Relaxed structures: Co(0001) on ScPO4(100) (zircon structure)

The metal film is strained to fit the substrate, and the learned potential PET-MAD placed it. DFT then relaxed the substrate's upper half and the film's two nearest planes, with the rest of the film rigid.

The substrate's slab alone (48 O, 12 P and 12 Sc atoms), relaxed in r2SCAN+rVV10:
72
Lattice="0 6.565 0 -11.5794 0 0 0 0 27.6687" pbc="T T F"
O -7.631 0.001 5.501
O -1.841 0.001 5.501
O -8.291 3.282 5.5
O -2.501 3.282 5.5
P -8.678 0 6.591
P -2.889 0 6.591
O -9.701 1.169 6.576
O -3.911 1.169 6.576
O -6.219 2.115 6.573
O -0.43 2.115 6.573
P -7.244 3.283 6.59
P -1.454 3.283 6.59
O -6.22 4.452 6.573
O -0.43 4.452 6.573
O -9.703 5.397 6.571
O -3.914 5.397 6.571
Sc -5.882 0 6.744
Sc -0.093 0 6.744
Sc -10.039 3.284 6.745
Sc -4.249 3.284 6.745
O -8.148 3.284 7.872
O -2.358 3.284 7.872
O -7.774 6.563 7.872
O -1.984 6.563 7.872
O -10.6 3.283 8.785
O -4.81 3.283 8.785
O -11.113 6.564 8.785
O -5.323 6.564 8.785
P -10.132 0 9.972
Sc -7.237 0 9.972
P -4.342 0 9.972
Sc -1.447 0 9.972
O -9.157 1.187 9.972
O -3.367 1.187 9.972
O -6.765 2.095 9.972
O -0.975 2.095 9.972
Sc -8.685 3.283 9.972
P -5.79 3.283 9.972
Sc -2.895 3.283 9.972
P 0 3.283 9.972
O -6.765 4.47 9.972
O -0.975 4.47 9.972
O -9.157 5.378 9.972
O -3.367 5.378 9.972
O -11.113 0 11.158
O -5.323 0 11.158
O -10.598 3.283 11.157
O -4.809 3.283 11.157
O -8.148 3.284 12.069
O -2.358 3.284 12.069
O -7.774 6.562 12.068
O -1.984 6.562 12.068
Sc -10.037 3.283 13.199
Sc -4.247 3.283 13.199
Sc -5.881 6.564 13.2
Sc -0.092 6.564 13.2
O -9.7 1.169 13.364
O -3.91 1.169 13.364
O -6.219 2.113 13.367
O -0.429 2.113 13.367
P -7.242 3.282 13.351
P -1.452 3.282 13.351
O -6.219 4.45 13.369
O -0.429 4.45 13.369
O -9.703 5.397 13.369
O -3.914 5.397 13.369
P -8.678 6.564 13.35
P -2.888 6.564 13.35
O -8.289 3.28 14.441
O -2.499 3.28 14.441
O -7.63 6.564 14.44
O -1.841 6.564 14.44

The strained film alone (56 Co atoms), relaxed in r2SCAN+rVV10:
56
Lattice="0 6.565 0 -11.5794 0 0 0 0 27.6687" pbc="T T F"
Co -3.889 0.295 16.77
Co -6.37 0.764 16.77
Co -8.851 1.233 16.77
Co -11.333 1.701 16.77
Co -2.235 2.17 16.77
Co -4.716 2.639 16.77
Co -7.197 3.108 16.77
Co -9.678 3.577 16.77
Co -0.58 4.046 16.77
Co -3.062 4.515 16.77
Co -5.543 4.984 16.77
Co -8.024 5.453 16.77
Co -10.505 5.922 16.77
Co -1.407 6.391 16.77
Co -0.037 0.283 18.676
Co -2.518 0.751 18.676
Co -4.999 1.22 18.676
Co -7.48 1.689 18.676
Co -9.962 2.158 18.676
Co -0.864 2.627 18.676
Co -3.345 3.096 18.676
Co -5.826 3.565 18.676
Co -8.308 4.034 18.676
Co -10.789 4.503 18.676
Co -1.691 4.972 18.676
Co -4.172 5.441 18.676
Co -6.653 5.91 18.676
Co -9.135 6.379 18.676
Co -3.891 0.288 20.699
Co -6.373 0.757 20.699
Co -8.854 1.226 20.699
Co -11.335 1.695 20.699
Co -2.237 2.164 20.699
Co -4.718 2.633 20.699
Co -7.2 3.102 20.699
Co -9.681 3.571 20.699
Co -0.583 4.04 20.699
Co -3.064 4.509 20.699
Co -5.546 4.978 20.699
Co -8.027 5.447 20.699
Co -10.508 5.916 20.699
Co -1.41 6.385 20.699
Co -0.032 0.289 22.703
Co -2.513 0.757 22.703
Co -4.994 1.226 22.703
Co -7.476 1.695 22.703
Co -9.957 2.164 22.703
Co -0.859 2.633 22.703
Co -3.34 3.102 22.703
Co -5.821 3.571 22.703
Co -8.303 4.04 22.703
Co -10.784 4.509 22.703
Co -1.686 4.978 22.703
Co -4.167 5.447 22.703
Co -6.648 5.916 22.703
Co -9.13 6.385 22.703
